Relaxed structures from a DFT study of these cases:
- the reaction Al(SCH3)* + F* + CH3SH(g) → Al(SCH3)2* + HF(g) at a top Al atom (originally bonded to 5 F) on α-AlF3(01-12) at its fivefold site
- the reaction Al(SCH3)2* + F* → Al vacancy + AlF(SCH3)2(g) at a top Al atom (originally bonded to 5 F) on α-AlF3(01-12) at its fivefold site
- the reaction Al* + 3 F* → Al vacancy + AlF3(g) at a top Al atom (originally bonded to 5 F) on α-AlF3(01-12) at its fivefold site
- the reaction Al* + 3 F* + 2 CH3SH(g) → Al vacancy + AlF(SCH3)2(g) + 2 HF(g) at a top Al atom (originally bonded to 5 F) on α-AlF3(01-12) at its fivefold site
- the vacancy left by removing a top Al atom (originally bonded to 5 F) and 3 F on α-AlF3(01-12) at its fivefold site
- the etch reaction AlF3(s) + 2 CH3SH(g) → AlF(SCH3)2(g) + 2 HF(g) of bulk AlF3 (R-3c)
- a top Al atom (originally bonded to 5 F) carrying 1 SCH3 (the surface has 1 F fewer) on α-AlF3(01-12) at its fivefold site
- a top Al atom (originally bonded to 5 F) carrying 2 SCH3 (the surface has 2 F fewer) on α-AlF3(01-12) at its fivefold site

They can include metastable forms and reference structures, such as a clean host or a free molecule. Learned potentials proposed many of the starting structures, and made any amorphous part.

A slab (Al48C2F142H6S2), relaxed in r2SCAN+rVV10 with the first 56 atoms held:
200
Lattice="13.872 0 0 0.5614 13.8607 0 0 0 30" pbc="T T F"
F 6.68 0.451 6
F 13.616 0.451 6.001
F 3.353 3.916 6
F 10.285 3.914 6.001
F 6.958 7.379 6.001
F 13.898 7.383 6
F 3.633 10.847 6
F 10.57 10.849 6
F 1.965 0.369 7.363
F 8.901 0.369 7.363
F 3.991 1.794 7.396
F 10.927 1.794 7.397
F 5.574 3.834 7.363
F 12.509 3.834 7.362
F 0.663 5.26 7.395
F 7.6 5.259 7.396
F 2.246 7.3 7.363
F 9.181 7.299 7.362
F 4.272 8.725 7.396
F 11.207 8.725 7.395
F 5.854 10.765 7.363
F 12.791 10.765 7.363
F 0.944 12.19 7.396
F 7.88 12.19 7.396
Al 0.153 0.141 7.579
Al 7.089 0.141 7.579
Al 3.762 3.606 7.579
Al 10.697 3.606 7.58
Al 0.434 7.072 7.579
Al 7.37 7.071 7.579
Al 4.042 10.536 7.579
Al 10.978 10.537 7.579
Al 3.605 0.18 7.966
Al 10.541 0.18 7.967
Al 0.277 3.646 7.966
Al 7.214 3.645 7.967
Al 3.886 7.111 7.966
Al 10.822 7.111 7.965
Al 0.559 10.576 7.966
Al 7.494 10.576 7.966
F 6.93 1.913 8.076
F 13.866 1.913 8.076
F 2.002 3.298 8.083
F 8.938 3.297 8.086
F 3.603 5.378 8.076
F 10.539 5.378 8.075
F 5.611 6.763 8.085
F 12.546 6.763 8.082
F 7.211 8.843 8.075
F 14.147 8.843 8.077
F 2.283 10.227 8.084
F 9.219 10.228 8.083
F 3.883 12.308 8.076
F 10.819 12.308 8.077
F 5.891 13.693 8.084
F 12.827 13.693 8.084
F 4.132 3.336 9.415
F 0.807 6.806 9.428
F 7.748 6.809 9.424
F 4.422 10.267 9.423
F 11.356 10.257 9.42
F 1.097 13.73 9.42
F 8.029 13.727 9.414
F 11.048 3.374 9.477
F 3.297 0.606 9.614
F 10.224 0.612 9.604
F 6.922 4.09 9.608
F 13.85 4.065 9.619
F 3.571 7.539 9.614
F 10.526 7.506 9.63
F 7.179 11.002 9.614
F 14.122 10.997 9.618
F 11.497 12.403 10.814
F 5.467 0.602 10.878
F 12.4 0.591 10.889
F 0.692 2.009 10.879
F 7.605 2.018 10.853
F 2.132 4.064 10.889
F 4.272 5.483 10.871
F 5.735 7.538 10.874
F 12.673 7.525 10.913
F 0.945 8.944 10.892
F 7.882 8.949 10.877
F 2.414 10.99 10.883
F 9.346 10.996 10.878
F 4.565 12.408 10.873
F 9.072 4.077 10.993
F 11.215 5.477 10.964
Al 0.285 0.275 11.133
Al 7.218 0.278 11.124
Al 3.876 3.74 11.129
Al 0.552 7.2 11.147
Al 7.487 7.211 11.14
Al 4.166 10.67 11.138
Al 11.099 10.674 11.136
Al 3.754 0.277 11.344
Al 10.68 0.263 11.317
Al 10.828 3.741 11.261
Al 7.34 3.752 11.329
Al 4.026 7.21 11.346
Al 7.635 10.676 11.346
Al 0.419 3.737 11.362
Al 10.958 7.204 11.393
Al 0.698 10.673 11.353
F 3.492 2.038 11.615
F 10.408 2.014 11.602
F 5.585 3.412 11.562
F 12.562 3.384 11.618
F 7.079 5.518 11.605
F 14.047 5.501 11.625
F 2.275 6.886 11.613
F 9.197 6.896 11.626
F 3.776 8.974 11.619
F 10.705 8.981 11.612
F 5.883 10.351 11.614
F 12.816 10.361 11.619
F 7.38 12.44 11.611
F 14.328 12.438 11.617
F 2.565 13.802 11.607
F 9.488 13.798 11.587
F 6.958 0.745 12.869
F 13.874 0.74 12.869
F 3.608 4.208 12.872
F 7.176 7.681 12.88
F 14.135 7.665 12.888
F 3.869 11.138 12.877
F 10.801 11.21 12.866
F 7.602 3.454 13.038
F 10.65 4.172 13.031
F 11.583 13.702 13.02
F 0.823 3.469 13.087
F 4.427 6.934 13.066
F 11.327 6.939 13.125
F 1.093 10.408 13.075
F 8.031 10.388 13.065
F 4.735 13.853 13.054
F 11.349 1.983 13.937
F 11.538 9.154 14.182
F 8.193 12.53 14.349
F 2.181 0.643 14.377
F 4.325 2.137 14.377
F 7.898 5.605 14.383
F 2.417 7.558 14.416
F 9.337 7.663 14.423
F 4.574 9.069 14.405
F 6.03 11.033 14.433
F 1.314 12.529 14.411
Al 0.449 0.397 14.5
Al 7.323 0.393 14.517
Al 4.004 3.872 14.518
F 5.734 4.129 14.508
F 0.921 5.607 14.474
Al 7.612 7.347 14.522
Al 0.675 7.354 14.534
Al 4.289 10.807 14.521
Al 11.238 10.862 14.509
F 12.979 11.093 14.452
F 9.09 0.604 14.607
F 12.717 3.991 14.553
Al 10.918 0.433 14.783
F 9.201 3.272 14.801
Al 10.975 3.563 14.77
Al 3.926 0.393 14.887
Al 0.59 3.828 14.944
Al 7.508 3.829 14.855
Al 4.182 7.32 14.903
Al 11.122 7.504 14.945
Al 0.875 10.799 14.919
Al 7.804 10.79 14.893
F 12.679 0.017 15.018
F 5.706 0.021 15.081
F 7.109 2.019 15.122
F 2.393 3.514 15.075
F 3.844 5.525 15.12
F 5.985 7.01 15.1
F 12.924 7.109 15.133
F 0.573 9.012 15.134
F 7.461 9.003 15.147
F 2.672 10.471 15.105
F 9.616 10.522 15.073
F 4.15 12.456 15.125
F 0.309 2.004 15.172
F 11.124 12.523 15.214
S 10.529 5.492 15.989
F 10.973 8.364 16.395
F 3.65 0.837 16.466
F 7.373 4.2 16.477
F 3.898 7.744 16.487
F 0.598 11.232 16.502
F 7.556 11.269 16.47
S 11.116 1.873 16.628
F 0.451 4.208 16.564
H 12.616 5.197 17.217
H 8.937 2.772 17.268
C 11.599 5.484 17.464
H 9.051 1.013 17.553
C 9.579 1.963 17.609
H 11.558 6.488 17.879
H 11.171 4.775 18.169
H 9.867 2.134 18.643

A slab (Al48C2F142H6S2), relaxed in r2SCAN+rVV10 with the first 56 atoms held:
200
Lattice="13.872 0 0 0.5614 13.8607 0 0 0 30" pbc="T T F"
F 6.68 0.451 6
F 13.616 0.451 6.001
F 3.353 3.916 6
F 10.285 3.914 6.001
F 6.958 7.379 6.001
F 13.898 7.383 6
F 3.633 10.847 6
F 10.57 10.849 6
F 1.965 0.369 7.363
F 8.901 0.369 7.363
F 3.991 1.794 7.396
F 10.927 1.794 7.397
F 5.574 3.834 7.363
F 12.509 3.834 7.362
F 0.663 5.26 7.395
F 7.6 5.259 7.396
F 2.246 7.3 7.363
F 9.181 7.299 7.362
F 4.272 8.725 7.396
F 11.207 8.725 7.395
F 5.854 10.765 7.363
F 12.791 10.765 7.363
F 0.944 12.19 7.396
F 7.88 12.19 7.396
Al 0.153 0.141 7.579
Al 7.089 0.141 7.579
Al 3.762 3.606 7.579
Al 10.697 3.606 7.58
Al 0.434 7.072 7.579
Al 7.37 7.071 7.579
Al 4.042 10.536 7.579
Al 10.978 10.537 7.579
Al 3.605 0.18 7.966
Al 10.541 0.18 7.967
Al 0.277 3.646 7.966
Al 7.214 3.645 7.967
Al 3.886 7.111 7.966
Al 10.822 7.111 7.965
Al 0.559 10.576 7.966
Al 7.494 10.576 7.966
F 6.93 1.913 8.076
F 13.866 1.913 8.076
F 2.002 3.298 8.083
F 8.938 3.297 8.086
F 3.603 5.378 8.076
F 10.539 5.378 8.075
F 5.611 6.763 8.085
F 12.546 6.763 8.082
F 7.211 8.843 8.075
F 14.147 8.843 8.077
F 2.283 10.227 8.084
F 9.219 10.228 8.083
F 3.883 12.308 8.076
F 10.819 12.308 8.077
F 5.891 13.693 8.084
F 12.827 13.693 8.084
F 4.152 3.34 9.419
F 0.817 6.799 9.419
F 7.745 6.81 9.428
F 4.422 10.272 9.424
F 11.358 10.271 9.415
F 1.101 13.716 9.409
F 8.028 13.741 9.425
F 11.04 3.375 9.475
F 3.297 0.604 9.617
F 10.224 0.595 9.615
F 6.933 4.061 9.631
F 13.826 4.087 9.6
F 3.572 7.535 9.616
F 10.507 7.504 9.619
F 7.174 10.999 9.613
F 14.113 10.996 9.614
F 0.688 2.002 10.834
F 2.133 4.064 10.807
F 5.461 0.606 10.887
F 12.396 0.58 10.867
F 7.611 2.022 10.918
F 4.275 5.485 10.896
F 5.733 7.536 10.877
F 12.675 7.518 10.859
F 0.941 8.936 10.881
F 7.878 8.953 10.89
F 2.409 10.988 10.872
F 9.34 11.006 10.866
F 4.561 12.417 10.888
F 11.501 12.409 10.875
F 9.069 4.076 10.971
F 11.21 5.47 11.01
Al 0.278 0.269 11.112
Al 7.215 0.28 11.141
Al 3.874 3.746 11.134
Al 0.549 7.194 11.133
Al 7.485 7.211 11.145
Al 4.161 10.677 11.138
Al 11.093 10.677 11.127
Al 10.68 0.272 11.349
Al 0.426 3.732 11.307
Al 10.814 3.727 11.262
Al 0.693 10.666 11.342
Al 7.63 10.683 11.348
Al 3.749 0.288 11.355
Al 7.356 3.753 11.397
Al 4.022 7.215 11.351
Al 10.956 7.218 11.353
F 3.488 2.048 11.613
F 10.421 2.009 11.625
F 5.589 3.426 11.61
F 12.561 3.363 11.57
F 7.088 5.521 11.629
F 14.055 5.492 11.612
F 2.269 6.889 11.611
F 9.198 6.905 11.625
F 3.772 8.979 11.618
F 10.696 8.989 11.579
F 12.81 10.349 11.609
F 5.876 10.356 11.617
F 7.373 12.442 11.609
F 14.326 12.431 11.606
F 2.556 13.812 11.609
F 9.488 13.795 11.613
F 13.847 0.743 12.835
F 6.92 0.729 12.879
F 3.473 4.204 12.868
F 14.109 7.644 12.879
F 7.154 7.681 12.884
F 10.781 11.147 12.862
F 3.849 11.153 12.873
F 0.944 3.454 12.998
F 10.52 4.048 13.038
F 4.137 0.041 13.084
F 11.05 0 13.08
F 7.744 3.517 13.133
F 4.409 6.944 13.074
F 11.384 7.069 13.055
F 1.086 10.371 13.056
F 8.023 10.418 13.07
F 12.777 4.249 13.912
F 5.629 4.152 14.176
F 1.272 12.513 14.31
F 2.135 0.614 14.445
F 11.363 2.105 14.431
F 2.385 7.58 14.371
F 9.308 7.604 14.38
F 4.541 9.092 14.4
F 11.49 9.13 14.437
F 6.01 11.049 14.412
F 12.951 11.064 14.39
F 8.187 12.566 14.397
Al 0.402 0.374 14.462
Al 7.308 0.435 14.534
F 9.056 0.711 14.545
F 4.194 2.181 14.49
Al 3.917 3.917 14.518
Al 0.648 7.387 14.534
Al 7.567 7.389 14.534
Al 4.266 10.826 14.518
Al 11.201 10.856 14.511
F 0.924 5.633 14.586
F 7.802 5.651 14.554
Al 0.464 3.849 14.757
Al 11.203 3.898 14.763
Al 3.894 0.399 14.94
Al 10.872 0.418 14.919
Al 4.141 7.354 14.903
Al 11.088 7.397 14.877
Al 0.846 10.813 14.881
Al 7.779 10.828 14.905
F 0.27 2.045 15.005
Al 7.297 3.899 14.965
F 10.88 5.644 14.967
F 12.684 0.023 15.074
F 5.678 0.053 15.098
F 7 2.072 15.068
F 3.828 5.551 15.145
F 5.93 7.095 15.123
F 12.902 7.116 15.13
F 0.548 9.029 15.144
F 7.463 9.031 15.15
F 2.641 10.494 15.093
F 9.575 10.518 15.094
F 4.135 12.46 15.142
F 11.069 12.484 15.118
F 2.257 3.631 15.168
S 9.336 3.464 16.055
F 6.521 4.273 16.42
F 0.558 11.292 16.449
F 3.601 0.791 16.532
F 3.791 7.779 16.475
F 10.744 7.763 16.471
F 7.486 11.267 16.483
F 10.715 0.707 16.552
S 12.943 4.142 16.604
H 9.354 5.768 16.893
H 12.502 1.841 17.268
C 9.342 4.771 17.325
C 13.073 2.67 17.677
H 0.249 2.404 17.799
H 8.452 4.623 17.928
H 10.238 4.642 17.927
H 12.663 2.943 18.646

A slab (Al48C2F142H6S2), relaxed in r2SCAN+rVV10 with the first 56 atoms held:
200
Lattice="13.872 0 0 0.5614 13.8607 0 0 0 30" pbc="T T F"
F 6.68 0.451 6
F 13.616 0.451 6.001
F 3.353 3.916 6
F 10.285 3.914 6.001
F 6.958 7.379 6.001
F 13.898 7.383 6
F 3.633 10.847 6
F 10.57 10.849 6
F 1.965 0.369 7.363
F 8.901 0.369 7.363
F 3.991 1.794 7.396
F 10.927 1.794 7.397
F 5.574 3.834 7.363
F 12.509 3.834 7.362
F 0.663 5.26 7.395
F 7.6 5.259 7.396
F 2.246 7.3 7.363
F 9.181 7.299 7.362
F 4.272 8.725 7.396
F 11.207 8.725 7.395
F 5.854 10.765 7.363
F 12.791 10.765 7.363
F 0.944 12.19 7.396
F 7.88 12.19 7.396
Al 0.153 0.141 7.579
Al 7.089 0.141 7.579
Al 3.762 3.606 7.579
Al 10.697 3.606 7.58
Al 0.434 7.072 7.579
Al 7.37 7.071 7.579
Al 4.042 10.536 7.579
Al 10.978 10.537 7.579
Al 3.605 0.18 7.966
Al 10.541 0.18 7.967
Al 0.277 3.646 7.966
Al 7.214 3.645 7.967
Al 3.886 7.111 7.966
Al 10.822 7.111 7.965
Al 0.559 10.576 7.966
Al 7.494 10.576 7.966
F 6.93 1.913 8.076
F 13.866 1.913 8.076
F 2.002 3.298 8.083
F 8.938 3.297 8.086
F 3.603 5.378 8.076
F 10.539 5.378 8.075
F 5.611 6.763 8.085
F 12.546 6.763 8.082
F 7.211 8.843 8.075
F 14.147 8.843 8.077
F 2.283 10.227 8.084
F 9.219 10.228 8.083
F 3.883 12.308 8.076
F 10.819 12.308 8.077
F 5.891 13.693 8.084
F 12.827 13.693 8.084
F 4.138 3.337 9.415
F 0.809 6.807 9.426
F 7.75 6.806 9.424
F 4.422 10.268 9.423
F 11.356 10.256 9.42
F 1.096 13.731 9.419
F 8.029 13.724 9.411
F 11.05 3.377 9.479
F 3.295 0.606 9.614
F 10.22 0.61 9.603
F 6.913 4.089 9.609
F 13.84 4.068 9.618
F 3.579 7.54 9.615
F 10.531 7.499 9.634
F 7.178 11.001 9.613
F 14.12 11.002 9.616
F 11.494 12.402 10.815
F 5.463 0.601 10.872
F 12.395 0.591 10.886
F 0.684 2.013 10.872
F 7.6 2.017 10.851
F 2.129 4.064 10.867
F 4.279 5.484 10.874
F 5.743 7.537 10.881
F 12.675 7.526 10.922
F 0.949 8.95 10.877
F 7.883 8.947 10.877
F 2.415 10.993 10.88
F 9.346 10.995 10.876
F 4.565 12.411 10.877
F 9.069 4.078 10.966
F 11.215 5.475 10.984
Al 0.281 0.279 11.13
Al 7.213 0.276 11.119
Al 3.873 3.743 11.128
Al 0.558 7.206 11.143
Al 7.494 7.207 11.14
Al 4.166 10.672 11.136
Al 11.1 10.674 11.135
Al 3.751 0.281 11.345
Al 10.675 0.262 11.317
Al 7.344 3.75 11.328
Al 10.819 3.74 11.267
Al 4.032 7.21 11.349
Al 0.698 10.677 11.35
Al 7.635 10.675 11.343
Al 0.416 3.742 11.359
Al 10.963 7.203 11.404
F 3.493 2.042 11.613
F 10.404 2.011 11.596
F 5.587 3.419 11.579
F 12.554 3.393 11.628
F 7.086 5.515 11.614
F 14.051 5.509 11.623
F 2.282 6.886 11.609
F 9.2 6.897 11.631
F 3.779 8.974 11.619
F 10.705 8.981 11.613
F 5.883 10.35 11.612
F 12.816 10.362 11.618
F 7.378 12.438 11.608
F 14.326 12.442 11.613
F 2.563 13.808 11.608
F 9.482 13.798 11.587
F 6.944 0.741 12.861
F 13.868 0.75 12.862
F 3.563 4.211 12.863
F 7.196 7.678 12.886
F 14.16 7.691 12.876
F 3.869 11.14 12.873
F 10.801 11.211 12.865
F 7.669 3.447 13.034
F 10.585 4.152 13.039
F 11.574 13.704 13.021
F 4.17 0.011 13.059
F 0.833 3.475 13.076
F 4.443 6.933 13.068
F 11.312 6.94 13.142
F 1.091 10.415 13.071
F 8.032 10.387 13.06
F 11.27 1.989 13.956
F 11.504 9.152 14.186
F 8.183 12.53 14.341
F 2.171 0.653 14.383
F 4.3 2.148 14.417
F 5.705 4.136 14.36
F 7.87 5.599 14.421
F 2.439 7.558 14.396
F 4.582 9.074 14.405
F 6.032 11.038 14.422
F 1.308 12.54 14.386
Al 0.438 0.408 14.494
Al 7.308 0.389 14.506
Al 3.973 3.884 14.507
F 12.69 3.972 14.454
F 0.904 5.627 14.455
Al 7.604 7.348 14.528
Al 0.702 7.379 14.522
F 9.338 7.578 14.535
Al 4.293 10.812 14.516
Al 11.23 10.86 14.509
F 12.973 11.077 14.465
F 9.068 0.612 14.604
Al 10.9 0.423 14.791
Al 10.946 3.571 14.789
Al 7.443 3.832 14.831
Al 3.912 0.396 14.9
Al 0.551 3.847 14.933
Al 4.188 7.327 14.906
Al 0.882 10.818 14.917
Al 7.8 10.795 14.888
F 12.668 0.019 14.999
F 9.17 3.397 14.961
Al 11.144 7.506 14.979
F 5.698 0.029 15.09
F 7.093 2.027 15.08
F 2.364 3.548 15.085
F 3.861 5.528 15.133
F 5.985 7.022 15.119
F 12.948 7.196 15.091
F 0.622 9.033 15.143
F 7.467 9.007 15.134
F 2.679 10.487 15.101
F 9.605 10.528 15.073
F 4.151 12.46 15.115
F 0.289 2.015 15.16
F 11.111 12.517 15.211
S 11.023 5.461 16.105
F 7.14 4.169 16.444
F 10.94 8.381 16.414
F 3.63 0.809 16.486
F 0.35 4.234 16.535
F 3.893 7.755 16.486
F 0.614 11.277 16.494
F 7.545 11.266 16.466
S 11.086 1.805 16.654
H 8.667 5.634 16.797
H 8.736 2.327 17.115
C 9.645 5.664 17.266
C 9.541 1.801 17.622
H 9.257 0.771 17.829
H 9.818 6.615 17.764
H 9.694 4.856 17.993
H 9.75 2.294 18.569

A slab (Al48C2F142H6S2), relaxed in r2SCAN+rVV10 with the first 56 atoms held:
200
Lattice="13.872 0 0 0.5614 13.8607 0 0 0 30" pbc="T T F"
F 6.68 0.451 6
F 13.616 0.451 6.001
F 3.353 3.916 6
F 10.285 3.914 6.001
F 6.958 7.379 6.001
F 13.898 7.383 6
F 3.633 10.847 6
F 10.57 10.849 6
F 1.965 0.369 7.363
F 8.901 0.369 7.363
F 3.991 1.794 7.396
F 10.927 1.794 7.397
F 5.574 3.834 7.363
F 12.509 3.834 7.362
F 0.663 5.26 7.395
F 7.6 5.259 7.396
F 2.246 7.3 7.363
F 9.181 7.299 7.362
F 4.272 8.725 7.396
F 11.207 8.725 7.395
F 5.854 10.765 7.363
F 12.791 10.765 7.363
F 0.944 12.19 7.396
F 7.88 12.19 7.396
Al 0.153 0.141 7.579
Al 7.089 0.141 7.579
Al 3.762 3.606 7.579
Al 10.697 3.606 7.58
Al 0.434 7.072 7.579
Al 7.37 7.071 7.579
Al 4.042 10.536 7.579
Al 10.978 10.537 7.579
Al 3.605 0.18 7.966
Al 10.541 0.18 7.967
Al 0.277 3.646 7.966
Al 7.214 3.645 7.967
Al 3.886 7.111 7.966
Al 10.822 7.111 7.965
Al 0.559 10.576 7.966
Al 7.494 10.576 7.966
F 6.93 1.913 8.076
F 13.866 1.913 8.076
F 2.002 3.298 8.083
F 8.938 3.297 8.086
F 3.603 5.378 8.076
F 10.539 5.378 8.075
F 5.611 6.763 8.085
F 12.546 6.763 8.082
F 7.211 8.843 8.075
F 14.147 8.843 8.077
F 2.283 10.227 8.084
F 9.219 10.228 8.083
F 3.883 12.308 8.076
F 10.819 12.308 8.077
F 5.891 13.693 8.084
F 12.827 13.693 8.084
F 4.152 3.34 9.418
F 0.816 6.8 9.417
F 7.746 6.81 9.427
F 4.422 10.271 9.423
F 11.358 10.27 9.416
F 1.102 13.719 9.409
F 8.027 13.741 9.425
F 11.04 3.376 9.477
F 3.298 0.603 9.617
F 10.225 0.596 9.616
F 6.934 4.062 9.63
F 13.827 4.084 9.601
F 3.571 7.536 9.615
F 10.505 7.507 9.618
F 7.175 10.998 9.614
F 14.113 10.992 9.614
F 0.689 2.005 10.846
F 2.134 4.068 10.805
F 5.459 0.604 10.889
F 12.395 0.582 10.864
F 7.61 2.021 10.917
F 4.277 5.484 10.895
F 5.733 7.536 10.875
F 12.673 7.522 10.863
F 0.941 8.935 10.883
F 7.878 8.951 10.89
F 2.408 10.984 10.874
F 9.341 11.004 10.867
F 4.561 12.416 10.889
F 11.501 12.409 10.875
F 9.07 4.077 10.976
F 11.209 5.473 11.003
Al 0.277 0.269 11.112
Al 7.215 0.279 11.143
Al 3.874 3.745 11.133
Al 0.549 7.195 11.13
Al 7.483 7.209 11.144
Al 4.162 10.675 11.136
Al 11.094 10.678 11.128
Al 0.428 3.736 11.312
Al 10.815 3.73 11.266
Al 4.023 7.213 11.349
Al 10.954 7.218 11.349
Al 0.692 10.666 11.344
Al 7.631 10.681 11.348
Al 3.747 0.286 11.357
Al 10.681 0.274 11.353
Al 7.356 3.752 11.396
F 3.486 2.048 11.612
F 10.422 2.013 11.63
F 5.589 3.424 11.607
F 12.563 3.368 11.577
F 7.087 5.52 11.629
F 14.051 5.498 11.607
F 2.269 6.887 11.608
F 9.196 6.905 11.625
F 3.774 8.976 11.617
F 10.697 8.988 11.584
F 12.809 10.348 11.611
F 5.876 10.353 11.615
F 7.374 12.439 11.61
F 14.325 12.428 11.601
F 2.555 13.809 11.606
F 9.488 13.796 11.611
F 13.843 0.733 12.832
F 6.916 0.726 12.878
F 3.476 4.199 12.867
F 14.111 7.636 12.879
F 7.154 7.68 12.885
F 3.849 11.149 12.87
F 10.785 11.15 12.864
F 0.954 3.497 13.006
F 10.527 4.068 13.043
F 4.127 0.045 13.087
F 11.049 0 13.08
F 7.742 3.515 13.131
F 4.418 6.94 13.07
F 11.368 7.051 13.057
F 1.076 10.365 13.06
F 8.027 10.415 13.07
F 12.783 4.241 13.929
F 5.624 4.147 14.17
F 2.387 7.576 14.338
F 1.264 12.511 14.292
F 11.362 2.107 14.417
F 9.304 7.586 14.4
F 4.546 9.086 14.402
F 11.468 9.131 14.424
F 6.013 11.043 14.402
F 12.95 11.049 14.423
F 8.182 12.564 14.401
Al 0.391 0.373 14.465
Al 7.303 0.435 14.535
F 2.124 0.613 14.458
F 9.048 0.711 14.533
F 4.188 2.175 14.513
Al 3.914 3.91 14.519
F 7.789 5.649 14.548
Al 0.654 7.403 14.534
Al 7.556 7.385 14.536
Al 4.271 10.82 14.512
Al 11.197 10.863 14.514
F 0.911 5.651 14.693
Al 0.464 3.86 14.781
Al 11.207 3.892 14.771
Al 10.869 0.427 14.931
Al 4.137 7.348 14.895
Al 11.082 7.399 14.865
Al 0.855 10.823 14.887
Al 7.777 10.827 14.904
Al 3.885 0.39 14.95
F 0.247 2.056 14.955
Al 7.287 3.897 14.961
F 10.919 5.639 15.02
F 5.672 0.048 15.098
F 12.677 0.021 15.077
F 6.984 2.071 15.064
F 3.825 5.549 15.137
F 5.922 7.095 15.133
F 12.897 7.152 15.107
F 7.464 9.027 15.146
F 2.647 10.487 15.081
F 9.572 10.52 15.1
F 4.136 12.449 15.135
F 11.065 12.487 15.118
F 2.257 3.633 15.17
F 0.567 9.034 15.166
S 9.322 3.446 16.028
F 6.511 4.278 16.416
F 3.591 0.754 16.545
F 3.756 7.764 16.464
F 10.772 7.757 16.475
F 0.6 11.315 16.456
F 7.478 11.252 16.484
F 10.687 0.716 16.554
S 12.949 3.815 16.664
H 9.506 5.687 17.007
H 12.183 6.07 17.262
C 9.345 4.675 17.371
H 13.938 5.866 17.499
C 12.963 5.39 17.591
H 8.389 4.598 17.88
H 10.15 4.395 18.046
H 12.806 5.136 18.637
